Relaxed structures from a DFT study of an adlayer of SiH on Ir(211)

They can include metastable forms and reference structures, such as a clean host or a free molecule. Learned potentials proposed many of the starting structures, and made any amorphous part.

A slab (H8Ir72Si8), relaxed in rev-vdW-DF2 with the first 36 atoms held:
88
Lattice="10.5678 0 0 -2.1136 10.3543 0 0 0 25" pbc="T T F"
Ir 9.511 0.863 6
Ir 7.397 2.589 6
Ir 5.284 4.314 6
Ir 3.17 6.04 6
Ir 1.057 7.766 6
Ir -1.057 9.492 6
Ir 3.523 0 6.788
Ir 1.409 1.726 6.788
Ir -0.705 3.451 6.788
Ir 7.75 5.177 6.788
Ir 5.636 6.903 6.788
Ir 3.523 8.629 6.788
Ir 5.988 0.863 7.575
Ir 3.875 2.589 7.575
Ir 1.761 4.314 7.575
Ir -0.352 6.04 7.575
Ir 8.102 7.766 7.575
Ir 5.988 9.492 7.575
Ir 0 0 8.363
Ir 8.454 1.726 8.363
Ir 6.341 3.451 8.363
Ir 4.227 5.177 8.363
Ir 2.114 6.903 8.363
Ir 0 8.629 8.363
Ir 2.466 0.863 9.151
Ir 0.352 2.589 9.151
Ir 8.806 4.314 9.151
Ir 6.693 6.04 9.151
Ir 4.579 7.766 9.151
Ir 2.466 9.492 9.151
Ir 7.045 0 9.938
Ir 4.932 1.726 9.938
Ir 2.818 3.451 9.938
Ir 0.705 5.177 9.938
Ir -1.409 6.903 9.938
Ir 7.045 8.629 9.938
Ir 9.508 0.859 10.683
Ir 7.383 2.568 10.681
Ir 5.267 4.295 10.681
Ir 3.167 6.036 10.683
Ir 1.042 7.745 10.681
Ir -1.074 9.473 10.681
Ir 1.397 1.723 11.498
Ir 9.863 3.439 11.498
Ir 7.725 5.146 11.496
Ir 5.624 6.9 11.498
Ir 3.522 8.616 11.498
Ir 1.384 10.324 11.496
Ir 5.991 0.861 12.258
Ir 3.873 2.591 12.258
Ir 1.761 4.313 12.261
Ir -0.35 6.038 12.258
Ir 8.1 7.768 12.258
Ir 5.988 9.49 12.261
Ir 0.031 0.013 13.098
Ir 8.461 1.759 13.098
Ir 6.373 3.491 13.148
Ir 4.258 5.19 13.098
Ir 2.12 6.936 13.098
Ir 0.032 8.668 13.148
Ir 2.499 0.875 13.826
Ir 8.811 4.349 13.826
Ir 6.726 6.052 13.826
Ir 2.47 9.526 13.826
Ir 0.284 2.505 14.002
Ir 4.511 7.682 14.002
Ir 7.032 0.001 14.65
Ir 4.901 1.688 14.607
Ir 2.821 3.438 14.65
Ir 0.691 5.178 14.65
Ir 9.128 6.865 14.607
Ir 7.049 8.616 14.65
Si 9.387 0.711 15.134
Si 7.162 2.323 15.148
Si 5.071 4.031 15.148
Si 3.046 5.889 15.135
Si 0.821 7.5 15.148
Si -1.27 9.207 15.149
Si 0.97 3.345 16.079
Si 5.197 8.522 16.079
H 7.704 2.986 16.377
H 5.612 4.694 16.377
H 1.363 8.164 16.377
H -0.728 9.871 16.377
H 9.621 0.997 16.587
H 3.279 6.174 16.587
H 0.654 2.959 17.492
H 4.882 8.135 17.491

A slab (H8Ir72Si8), relaxed in rev-vdW-DF2 with the first 36 atoms held:
88
Lattice="10.5678 0 0 -2.1136 10.3543 0 0 0 25" pbc="T T F"
Ir 9.511 0.863 6
Ir 7.397 2.589 6
Ir 5.284 4.314 6
Ir 3.17 6.04 6
Ir 1.057 7.766 6
Ir -1.057 9.492 6
Ir 3.523 0 6.788
Ir 1.409 1.726 6.788
Ir -0.705 3.451 6.788
Ir 7.75 5.177 6.788
Ir 5.636 6.903 6.788
Ir 3.523 8.629 6.788
Ir 5.988 0.863 7.575
Ir 3.875 2.589 7.575
Ir 1.761 4.314 7.575
Ir -0.352 6.04 7.575
Ir 8.102 7.766 7.575
Ir 5.988 9.492 7.575
Ir 0 0 8.363
Ir 8.454 1.726 8.363
Ir 6.341 3.451 8.363
Ir 4.227 5.177 8.363
Ir 2.114 6.903 8.363
Ir 0 8.629 8.363
Ir 2.466 0.863 9.151
Ir 0.352 2.589 9.151
Ir 8.806 4.314 9.151
Ir 6.693 6.04 9.151
Ir 4.579 7.766 9.151
Ir 2.466 9.492 9.151
Ir 7.045 0 9.938
Ir 4.932 1.726 9.938
Ir 2.818 3.451 9.938
Ir 0.705 5.177 9.938
Ir -1.409 6.903 9.938
Ir 7.045 8.629 9.938
Ir 9.506 0.858 10.684
Ir 7.383 2.575 10.69
Ir 5.27 4.301 10.684
Ir 3.171 6.029 10.695
Ir 1.044 7.744 10.687
Ir -1.068 9.481 10.675
Ir 1.409 1.719 11.518
Ir 9.86 3.437 11.5
Ir 7.735 5.16 11.483
Ir 5.625 6.903 11.49
Ir 3.514 8.615 11.503
Ir 1.388 10.333 11.508
Ir 5.98 0.857 12.248
Ir 3.87 2.593 12.273
Ir 1.765 4.296 12.267
Ir -0.346 6.035 12.263
Ir 8.096 7.768 12.258
Ir 5.98 9.496 12.264
Ir 10.564 0.01 13.049
Ir 8.437 1.771 13.101
Ir 6.331 3.498 13.108
Ir 4.27 5.154 13.083
Ir 2.142 6.92 13.127
Ir 0.031 8.629 13.096
Ir 8.782 4.359 13.826
Ir 6.721 6.047 13.798
Ir 2.491 9.508 13.821
Ir 2.385 0.739 14.03
Ir 0.256 2.508 13.984
Ir 4.543 7.669 13.99
Ir 7.04 0.023 14.643
Ir 4.914 1.69 14.57
Ir 0.684 5.192 14.625
Ir 9.134 6.907 14.595
Ir 7.099 8.645 14.647
Ir 2.801 3.44 14.666
Si 9.357 0.74 15.144
Si 7.06 2.445 15.148
Si 3.196 5.79 15.142
Si 0.857 7.489 15.142
Si -1.187 9.301 15.2
Si 3.201 1.59 16.085
Si 0.869 3.4 16.061
Si 5.23 8.533 16.056
H 7.635 3.02 16.406
H 1.384 8.156 16.376
H 9.598 1.034 16.595
H 3.336 6.15 16.591
H -0.888 9.6 16.643
H 2.885 1.179 17.492
H 0.56 2.991 17.47
H 4.918 8.151 17.472

A slab (H8Ir72Si8), relaxed in rev-vdW-DF2 with the first 36 atoms held:
88
Lattice="10.5678 0 0 -2.1136 10.3543 0 0 0 25" pbc="T T F"
Ir 9.511 0.863 6
Ir 7.397 2.589 6
Ir 5.284 4.314 6
Ir 3.17 6.04 6
Ir 1.057 7.766 6
Ir -1.057 9.492 6
Ir 3.523 0 6.788
Ir 1.409 1.726 6.788
Ir -0.705 3.451 6.788
Ir 7.75 5.177 6.788
Ir 5.636 6.903 6.788
Ir 3.523 8.629 6.788
Ir 5.988 0.863 7.575
Ir 3.875 2.589 7.575
Ir 1.761 4.314 7.575
Ir -0.352 6.04 7.575
Ir 8.102 7.766 7.575
Ir 5.988 9.492 7.575
Ir 0 0 8.363
Ir 8.454 1.726 8.363
Ir 6.341 3.451 8.363
Ir 4.227 5.177 8.363
Ir 2.114 6.903 8.363
Ir 0 8.629 8.363
Ir 2.466 0.863 9.151
Ir 0.352 2.589 9.151
Ir 8.806 4.314 9.151
Ir 6.693 6.04 9.151
Ir 4.579 7.766 9.151
Ir 2.466 9.492 9.151
Ir 7.045 0 9.938
Ir 4.932 1.726 9.938
Ir 2.818 3.451 9.938
Ir 0.705 5.177 9.938
Ir -1.409 6.903 9.938
Ir 7.045 8.629 9.938
Ir 9.499 0.85 10.687
Ir 7.388 2.577 10.675
Ir 5.268 4.295 10.681
Ir 3.161 6.029 10.675
Ir 1.046 7.752 10.687
Ir -1.073 9.472 10.684
Ir 1.385 1.71 11.489
Ir 9.851 3.449 11.5
Ir 7.735 5.162 11.506
Ir 5.624 6.886 11.506
Ir 3.523 8.616 11.5
Ir 1.398 10.328 11.49
Ir 5.996 0.854 12.248
Ir 1.751 4.32 12.247
Ir 3.881 2.596 12.259
Ir -0.36 6.039 12.27
Ir 8.095 7.757 12.261
Ir 5.99 9.484 12.269
Ir 0.044 0.028 13.137
Ir 8.486 1.739 13.087
Ir 6.359 3.479 13.108
Ir 4.251 5.2 13.107
Ir 2.12 6.937 13.087
Ir 0.019 8.677 13.137
Ir 2.494 0.897 13.84
Ir 0.388 2.595 13.832
Ir 6.706 6.057 13.817
Ir 2.465 9.527 13.833
Ir 8.747 4.225 13.994
Ir 4.503 7.689 13.994
Ir 4.91 1.704 14.586
Ir 2.802 3.426 14.586
Ir 7.012 0.036 14.659
Ir 0.747 5.152 14.659
Ir 9.14 6.88 14.676
Ir 7.026 8.605 14.676
Si 9.329 0.642 15.096
Si 5.054 4.033 15.129
Si 0.877 7.543 15.096
Si 7.222 2.403 15.176
Si 3.025 5.832 15.176
Si -1.282 9.217 15.168
Si 9.451 5.023 16.075
Si 5.145 8.539 16.075
H 9.794 1.236 16.388
H 5.587 4.687 16.368
H 1.366 8.118 16.388
H -0.726 9.9 16.377
H 7.468 2.793 16.603
H 3.355 6.15 16.604
H 9.147 4.624 17.487
H 4.816 8.162 17.487

A slab (H8Ir72Si8), relaxed in rev-vdW-DF2 with the first 36 atoms held:
88
Lattice="10.5678 0 0 -2.1136 10.3543 0 0 0 25" pbc="T T F"
Ir 9.511 0.863 6
Ir 7.397 2.589 6
Ir 5.284 4.314 6
Ir 3.17 6.04 6
Ir 1.057 7.766 6
Ir -1.057 9.492 6
Ir 3.523 0 6.788
Ir 1.409 1.726 6.788
Ir -0.705 3.451 6.788
Ir 7.75 5.177 6.788
Ir 5.636 6.903 6.788
Ir 3.523 8.629 6.788
Ir 5.988 0.863 7.575
Ir 3.875 2.589 7.575
Ir 1.761 4.314 7.575
Ir -0.352 6.04 7.575
Ir 8.102 7.766 7.575
Ir 5.988 9.492 7.575
Ir 0 0 8.363
Ir 8.454 1.726 8.363
Ir 6.341 3.451 8.363
Ir 4.227 5.177 8.363
Ir 2.114 6.903 8.363
Ir 0 8.629 8.363
Ir 2.466 0.863 9.151
Ir 0.352 2.589 9.151
Ir 8.806 4.314 9.151
Ir 6.693 6.04 9.151
Ir 4.579 7.766 9.151
Ir 2.466 9.492 9.151
Ir 7.045 0 9.938
Ir 4.932 1.726 9.938
Ir 2.818 3.451 9.938
Ir 0.705 5.177 9.938
Ir -1.409 6.903 9.938
Ir 7.045 8.629 9.938
Ir 9.504 0.849 10.684
Ir 7.388 2.574 10.697
Ir 5.274 4.312 10.7
Ir 3.163 6.026 10.684
Ir 1.047 7.752 10.697
Ir -1.067 9.489 10.7
Ir 1.411 1.72 11.5
Ir 9.852 3.445 11.483
Ir 7.742 5.169 11.5
Ir 5.638 6.897 11.5
Ir 3.511 8.622 11.483
Ir 1.401 10.346 11.5
Ir 5.986 0.865 12.258
Ir 3.871 2.586 12.275
Ir 1.768 4.31 12.278
Ir -0.355 6.042 12.258
Ir 8.098 7.763 12.275
Ir 5.996 9.487 12.278
Ir 10.536 0.022 13.085
Ir 8.489 1.727 13.095
Ir 6.375 3.465 13.113
Ir 4.195 5.199 13.085
Ir 2.148 6.904 13.095
Ir 0.035 8.643 13.113
Ir 8.833 4.326 13.815
Ir 2.492 9.503 13.815
Ir 0.305 2.55 13.853
Ir 4.533 7.727 13.853
Ir 2.401 0.781 13.966
Ir 6.628 5.958 13.966
Ir 4.989 1.743 14.629
Ir 0.69 5.175 14.581
Ir -1.352 6.92 14.629
Ir 4.917 10.352 14.581
Ir 2.823 3.44 14.676
Ir 7.05 8.617 14.676
Si 7.321 2.273 15.147
Si 5.073 4.267 15.146
Si 0.98 7.45 15.147
Si -1.268 9.444 15.146
Si 3.183 1.528 16.047
Si 0.866 3.39 16.008
Si 7.41 6.706 16.047
Si 5.093 8.567 16.008
H 7.784 2.95 16.403
H 1.443 8.127 16.403
H 5.381 4.518 16.592
H -0.959 9.695 16.592
H 0.479 2.925 17.381
H 4.706 8.102 17.381
H 2.852 1.127 17.451
H 7.079 6.305 17.452

A slab (H10Ir72Si10), relaxed in rev-vdW-DF2 with the first 36 atoms held:
92
Lattice="10.5678 0 0 -2.1136 10.3543 0 0 0 25" pbc="T T F"
Ir 9.511 0.863 6
Ir 7.397 2.589 6
Ir 5.284 4.314 6
Ir 3.17 6.04 6
Ir 1.057 7.766 6
Ir -1.057 9.492 6
Ir 3.523 0 6.788
Ir 1.409 1.726 6.788
Ir -0.705 3.451 6.788
Ir 7.75 5.177 6.788
Ir 5.636 6.903 6.788
Ir 3.523 8.629 6.788
Ir 5.988 0.863 7.575
Ir 3.875 2.589 7.575
Ir 1.761 4.314 7.575
Ir -0.352 6.04 7.575
Ir 8.102 7.766 7.575
Ir 5.988 9.492 7.575
Ir 0 0 8.363
Ir 8.454 1.726 8.363
Ir 6.341 3.451 8.363
Ir 4.227 5.177 8.363
Ir 2.114 6.903 8.363
Ir 0 8.629 8.363
Ir 2.466 0.863 9.151
Ir 0.352 2.589 9.151
Ir 8.806 4.314 9.151
Ir 6.693 6.04 9.151
Ir 4.579 7.766 9.151
Ir 2.466 9.492 9.151
Ir 7.045 0 9.938
Ir 4.932 1.726 9.938
Ir 2.818 3.451 9.938
Ir 0.705 5.177 9.938
Ir -1.409 6.903 9.938
Ir 7.045 8.629 9.938
Ir 9.509 0.856 10.681
Ir 7.385 2.573 10.674
Ir 5.278 4.311 10.681
Ir 3.168 6.034 10.681
Ir 1.044 7.75 10.674
Ir -1.063 9.488 10.681
Ir 1.409 1.726 11.515
Ir 9.858 3.445 11.496
Ir 7.744 5.17 11.496
Ir 5.636 6.903 11.515
Ir 3.517 8.622 11.496
Ir 1.404 10.347 11.496
Ir 5.989 0.863 12.261
Ir 3.865 2.587 12.268
Ir 1.762 4.304 12.267
Ir -0.352 6.04 12.26
Ir 8.092 7.764 12.268
Ir 5.989 9.482 12.268
Ir 0.001 0.001 13.07
Ir 8.462 1.76 13.088
Ir 6.372 3.466 13.088
Ir 4.228 5.178 13.07
Ir 2.121 6.937 13.088
Ir 0.032 8.643 13.088
Ir 8.823 4.334 13.809
Ir 2.482 9.511 13.809
Ir 2.408 0.768 13.989
Ir 0.272 2.513 13.989
Ir 6.635 5.946 13.989
Ir 4.499 7.69 13.989
Ir 7.05 0.019 14.636
Ir 4.949 1.734 14.636
Ir 0.709 5.196 14.636
Ir -1.391 6.911 14.636
Ir 2.844 3.483 14.749
Ir 7.072 8.661 14.749
Si 7.199 2.345 15.143
Si 0.859 7.523 15.143
Si 9.396 0.742 15.152
Si 5.188 4.177 15.152
Si 3.055 5.919 15.151
Si -1.152 9.355 15.152
Si 3.162 1.518 16.075
Si 0.855 3.404 16.076
Si 7.39 6.697 16.075
Si 5.083 8.58 16.075
H 7.732 2.999 16.382
H 1.393 8.176 16.382
H 9.596 1.053 16.605
H 5.452 4.436 16.605
H 3.255 6.23 16.605
H -0.888 9.613 16.607
H 2.824 1.106 17.475
H 0.519 2.991 17.476
H 7.053 6.284 17.476
H 4.746 8.167 17.475

A slab (H10Ir72Si10), relaxed in rev-vdW-DF2 with the first 36 atoms held:
92
Lattice="10.5678 0 0 -2.1136 10.3543 0 0 0 25" pbc="T T F"
Ir 9.511 0.863 6
Ir 7.397 2.589 6
Ir 5.284 4.314 6
Ir 3.17 6.04 6
Ir 1.057 7.766 6
Ir -1.057 9.492 6
Ir 3.523 0 6.788
Ir 1.409 1.726 6.788
Ir -0.705 3.451 6.788
Ir 7.75 5.177 6.788
Ir 5.636 6.903 6.788
Ir 3.523 8.629 6.788
Ir 5.988 0.863 7.575
Ir 3.875 2.589 7.575
Ir 1.761 4.314 7.575
Ir -0.352 6.04 7.575
Ir 8.102 7.766 7.575
Ir 5.988 9.492 7.575
Ir 0 0 8.363
Ir 8.454 1.726 8.363
Ir 6.341 3.451 8.363
Ir 4.227 5.177 8.363
Ir 2.114 6.903 8.363
Ir 0 8.629 8.363
Ir 2.466 0.863 9.151
Ir 0.352 2.589 9.151
Ir 8.806 4.314 9.151
Ir 6.693 6.04 9.151
Ir 4.579 7.766 9.151
Ir 2.466 9.492 9.151
Ir 7.045 0 9.938
Ir 4.932 1.726 9.938
Ir 2.818 3.451 9.938
Ir 0.705 5.177 9.938
Ir -1.409 6.903 9.938
Ir 7.045 8.629 9.938
Ir 9.505 0.855 10.685
Ir 7.388 2.576 10.683
Ir 5.277 4.309 10.669
Ir 3.167 6.036 10.678
Ir 1.053 7.758 10.669
Ir -1.067 9.479 10.683
Ir 1.404 1.72 11.501
Ir 9.859 3.445 11.501
Ir 7.747 5.173 11.5
Ir 5.636 6.901 11.517
Ir 3.521 8.628 11.517
Ir 1.406 10.351 11.5
Ir 5.987 0.857 12.273
Ir 3.871 2.587 12.253
Ir 1.762 4.315 12.262
Ir -0.354 6.035 12.253
Ir 8.096 7.764 12.273
Ir 5.978 9.478 12.278
Ir 0.012 0.018 13.107
Ir 8.469 1.741 13.106
Ir 6.374 3.466 13.064
Ir 4.242 5.178 13.055
Ir 2.112 6.917 13.056
Ir 0.008 8.664 13.064
Ir 2.478 0.884 13.824
Ir 8.824 4.33 13.824
Ir 0.301 2.526 14.002
Ir 6.631 5.927 13.998
Ir 4.505 7.675 13.954
Ir 2.368 9.408 13.997
Ir 4.927 1.79 14.639
Ir 2.845 3.469 14.642
Ir 0.716 5.207 14.642
Ir -1.345 6.911 14.639
Ir 7.05 0.032 14.759
Ir 7.075 8.639 14.759
Si 7.242 2.427 15.1
Si 3.046 5.889 15.132
Si -1.185 9.306 15.099
Si 9.412 0.741 15.169
Si 5.136 4.147 15.201
Si 0.923 7.588 15.201
Si 0.991 3.372 16.069
Si 7.446 6.64 16.068
Si 5.14 8.454 16.072
Si 2.903 10.349 16.068
H 7.675 3.005 16.411
H -0.708 9.85 16.41
H 9.663 1.048 16.615
H 5.397 4.499 16.638
H 3.287 6.187 16.582
H 1.216 7.913 16.637
H 0.679 2.987 17.486
H 7.109 6.254 17.476
H 4.783 8.014 17.457
H 2.591 9.943 17.477

A slab (H10Ir72Si10), relaxed in rev-vdW-DF2 with the first 36 atoms held:
92
Lattice="10.5678 0 0 -2.1136 10.3543 0 0 0 25" pbc="T T F"
Ir 9.511 0.863 6
Ir 7.397 2.589 6
Ir 5.284 4.314 6
Ir 3.17 6.04 6
Ir 1.057 7.766 6
Ir -1.057 9.492 6
Ir 3.523 0 6.788
Ir 1.409 1.726 6.788
Ir -0.705 3.451 6.788
Ir 7.75 5.177 6.788
Ir 5.636 6.903 6.788
Ir 3.523 8.629 6.788
Ir 5.988 0.863 7.575
Ir 3.875 2.589 7.575
Ir 1.761 4.314 7.575
Ir -0.352 6.04 7.575
Ir 8.102 7.766 7.575
Ir 5.988 9.492 7.575
Ir 0 0 8.363
Ir 8.454 1.726 8.363
Ir 6.341 3.451 8.363
Ir 4.227 5.177 8.363
Ir 2.114 6.903 8.363
Ir 0 8.629 8.363
Ir 2.466 0.863 9.151
Ir 0.352 2.589 9.151
Ir 8.806 4.314 9.151
Ir 6.693 6.04 9.151
Ir 4.579 7.766 9.151
Ir 2.466 9.492 9.151
Ir 7.045 0 9.938
Ir 4.932 1.726 9.938
Ir 2.818 3.451 9.938
Ir 0.705 5.177 9.938
Ir -1.409 6.903 9.938
Ir 7.045 8.629 9.938
Ir 9.506 0.853 10.683
Ir 7.384 2.577 10.692
Ir 5.274 4.315 10.69
Ir 3.166 6.032 10.675
Ir 1.061 7.76 10.675
Ir -1.058 9.485 10.677
Ir 3.53 0.003 11.509
Ir 1.404 1.725 11.514
Ir 9.857 3.442 11.502
Ir 7.742 5.172 11.501
Ir 5.638 6.9 11.495
Ir 3.513 8.633 11.499
Ir -0.353 6.042 12.236
Ir 5.977 0.861 12.287
Ir 3.86 2.578 12.273
Ir 1.771 4.313 12.257
Ir 8.103 7.759 12.272
Ir 5.98 9.478 12.274
Ir 0.007 8.642 13.005
Ir 10.55 0.004 13.055
Ir 8.447 1.746 13.092
Ir 6.348 3.474 13.099
Ir 4.207 5.198 13.073
Ir 2.153 6.877 13.051
Ir 8.819 4.347 13.833
Ir 4.555 7.726 13.82
Ir 2.377 0.758 13.958
Ir 0.244 2.502 14.045
Ir 6.629 5.962 13.992
Ir 2.366 9.342 14.007
Ir 0.696 5.184 14.539
Ir 2.801 3.477 14.649
Ir -1.257 6.948 14.628
Ir 4.965 1.794 14.744
Ir 7.114 0.033 14.756
Ir 7.156 8.665 14.752
Si 7.254 2.475 15.116
Si 9.448 0.751 15.214
Si 5.021 4.337 15.173
Si 1.133 7.443 15.222
Si -1.051 9.331 15.179
Si 2.999 1.626 16.042
Si 7.529 6.654 16.046
Si 5.186 8.343 15.981
Si 0.887 3.521 16.08
Si 3.062 10.207 16.067
H 7.712 3.024 16.432
H 5.255 4.623 16.628
H -0.766 9.573 16.635
H 9.688 1.019 16.674
H 1.468 7.644 16.674
H 2.647 1.22 17.439
H 4.818 7.897 17.364
H 0.549 3.158 17.496
H 7.219 6.243 17.454
H 2.728 9.822 17.475

A slab (H10Ir72Si10), relaxed in rev-vdW-DF2 with the first 36 atoms held:
92
Lattice="10.5678 0 0 -2.1136 10.3543 0 0 0 25" pbc="T T F"
Ir 9.511 0.863 6
Ir 7.397 2.589 6
Ir 5.284 4.314 6
Ir 3.17 6.04 6
Ir 1.057 7.766 6
Ir -1.057 9.492 6
Ir 3.523 0 6.788
Ir 1.409 1.726 6.788
Ir -0.705 3.451 6.788
Ir 7.75 5.177 6.788
Ir 5.636 6.903 6.788
Ir 3.523 8.629 6.788
Ir 5.988 0.863 7.575
Ir 3.875 2.589 7.575
Ir 1.761 4.314 7.575
Ir -0.352 6.04 7.575
Ir 8.102 7.766 7.575
Ir 5.988 9.492 7.575
Ir 0 0 8.363
Ir 8.454 1.726 8.363
Ir 6.341 3.451 8.363
Ir 4.227 5.177 8.363
Ir 2.114 6.903 8.363
Ir 0 8.629 8.363
Ir 2.466 0.863 9.151
Ir 0.352 2.589 9.151
Ir 8.806 4.314 9.151
Ir 6.693 6.04 9.151
Ir 4.579 7.766 9.151
Ir 2.466 9.492 9.151
Ir 7.045 0 9.938
Ir 4.932 1.726 9.938
Ir 2.818 3.451 9.938
Ir 0.705 5.177 9.938
Ir -1.409 6.903 9.938
Ir 7.045 8.629 9.938
Ir 9.508 0.86 10.676
Ir 7.392 2.581 10.665
Ir 5.278 4.307 10.665
Ir 3.168 6.036 10.676
Ir 1.045 7.751 10.688
Ir -1.069 9.477 10.688
Ir 1.399 1.725 11.498
Ir -0.705 3.456 11.514
Ir 7.741 5.166 11.527
Ir 5.641 6.903 11.514
Ir 3.524 8.619 11.498
Ir 1.396 10.338 11.492
Ir 5.997 0.867 12.244
Ir 3.877 2.598 12.244
Ir 1.751 4.314 12.264
Ir -0.364 6.027 12.28
Ir 8.091 7.752 12.28
Ir 5.99 9.481 12.264
Ir 8.485 1.719 13.032
Ir 6.341 3.452 13.041
Ir 4.215 5.205 13.032
Ir 2.105 6.934 13.091
Ir 0.03 8.665 13.138
Ir -2.081 10.352 13.091
Ir 2.516 0.885 13.839
Ir 2.478 9.545 13.839
Ir 0.307 2.482 13.992
Ir 8.719 4.192 13.972
Ir 6.591 5.93 13.972
Ir 4.484 7.7 13.993
Ir 7.042 0.096 14.624
Ir 4.943 1.739 14.574
Ir 2.913 3.467 14.624
Ir 0.773 5.18 14.756
Ir -1.401 6.913 14.77
Ir 7.034 8.696 14.756
Si 0.916 7.586 15.12
Si -1.205 9.317 15.12
Si 9.403 0.765 15.16
Si 7.241 2.438 15.184
Si 5.168 4.131 15.184
Si 3.096 5.915 15.16
Si 1.153 3.18 16.063
Si 9.42 4.952 16.067
Si 7.195 6.768 16.066
Si 4.999 8.669 16.063
H 1.402 8.162 16.412
H -0.738 9.909 16.412
H 9.571 1.089 16.617
H 7.456 2.775 16.633
H 5.456 4.409 16.634
H 3.38 6.144 16.617
H 0.824 2.771 17.467
H 9.076 4.539 17.463
H 6.859 6.349 17.463
H 4.664 8.264 17.467

A slab (H12Ir72Si12), relaxed in rev-vdW-DF2 with the first 36 atoms held:
96
Lattice="10.5678 0 0 -2.1136 10.3543 0 0 0 25" pbc="T T F"
Ir 9.511 0.863 6
Ir 7.397 2.589 6
Ir 5.284 4.314 6
Ir 3.17 6.04 6
Ir 1.057 7.766 6
Ir -1.057 9.492 6
Ir 3.523 0 6.788
Ir 1.409 1.726 6.788
Ir -0.705 3.451 6.788
Ir 7.75 5.177 6.788
Ir 5.636 6.903 6.788
Ir 3.523 8.629 6.788
Ir 5.988 0.863 7.575
Ir 3.875 2.589 7.575
Ir 1.761 4.314 7.575
Ir -0.352 6.04 7.575
Ir 8.102 7.766 7.575
Ir 5.988 9.492 7.575
Ir 0 0 8.363
Ir 8.454 1.726 8.363
Ir 6.341 3.451 8.363
Ir 4.227 5.177 8.363
Ir 2.114 6.903 8.363
Ir 0 8.629 8.363
Ir 2.466 0.863 9.151
Ir 0.352 2.589 9.151
Ir 8.806 4.314 9.151
Ir 6.693 6.04 9.151
Ir 4.579 7.766 9.151
Ir 2.466 9.492 9.151
Ir 7.045 0 9.938
Ir 4.932 1.726 9.938
Ir 2.818 3.451 9.938
Ir 0.705 5.177 9.938
Ir -1.409 6.903 9.938
Ir 7.045 8.629 9.938
Ir 9.506 0.857 10.672
Ir 7.393 2.583 10.671
Ir 5.279 4.308 10.672
Ir 3.166 6.034 10.671
Ir 1.052 7.76 10.672
Ir -1.061 9.486 10.671
Ir 3.522 0.002 11.511
Ir 1.411 1.725 11.511
Ir -0.705 3.453 11.511
Ir 7.752 5.177 11.511
Ir 5.635 6.905 11.511
Ir 3.524 8.628 11.511
Ir 5.983 0.856 12.266
Ir 3.87 2.582 12.267
Ir 1.756 4.307 12.266
Ir -0.357 6.034 12.267
Ir 8.096 7.759 12.266
Ir 5.983 9.485 12.267
Ir 0.001 -0.001 13.04
Ir 8.453 1.727 13.04
Ir 6.342 3.451 13.041
Ir 4.226 5.178 13.041
Ir 2.115 6.902 13.04
Ir -0.001 8.629 13.039
Ir 0.279 2.499 13.949
Ir 6.621 5.951 13.947
Ir 2.392 9.401 13.949
Ir 2.386 0.765 13.983
Ir 8.728 4.218 13.981
Ir 4.5 7.669 13.982
Ir 7.116 0.087 14.726
Ir 5.001 1.811 14.725
Ir 2.888 3.538 14.726
Ir 0.775 5.264 14.725
Ir -1.338 6.991 14.726
Ir 7.116 8.716 14.726
Si 9.446 0.784 15.169
Si 7.332 2.509 15.185
Si 5.219 4.235 15.168
Si 3.105 5.96 15.186
Si 0.992 7.687 15.169
Si -1.122 9.412 15.187
Si 0.948 3.319 16.037
Si 7.289 6.77 16.036
Si 3.062 10.221 16.037
Si 3.073 1.608 16.057
Si 9.414 5.06 16.056
Si 5.188 8.511 16.057
H 9.672 1.063 16.629
H 5.447 4.513 16.627
H 1.22 7.964 16.629
H 7.545 2.775 16.65
H 3.321 6.224 16.651
H -0.908 9.676 16.653
H 0.607 2.902 17.435
H 6.948 6.354 17.434
H 2.721 9.805 17.435
H 2.75 1.21 17.464
H 9.091 4.662 17.463
H 4.864 8.113 17.464
